Relaxed crystal structures

YHf3N4 (Cmmm), relaxed in r2SCAN:
{"group": "Cmmm", "cell": {"a": 9.203, "b": 6.53, "c": 3.248}, "sites": [["Y", "2a", 0, 0, 0], ["Hf", "2b", 0.5, 0, 0], ["Hf", "4f", 0.25, 0.25, 0.5], ["N", "4g", 0.2573, 0, 0], ["N", "4j", 0, 0.2654, 0.5]]}
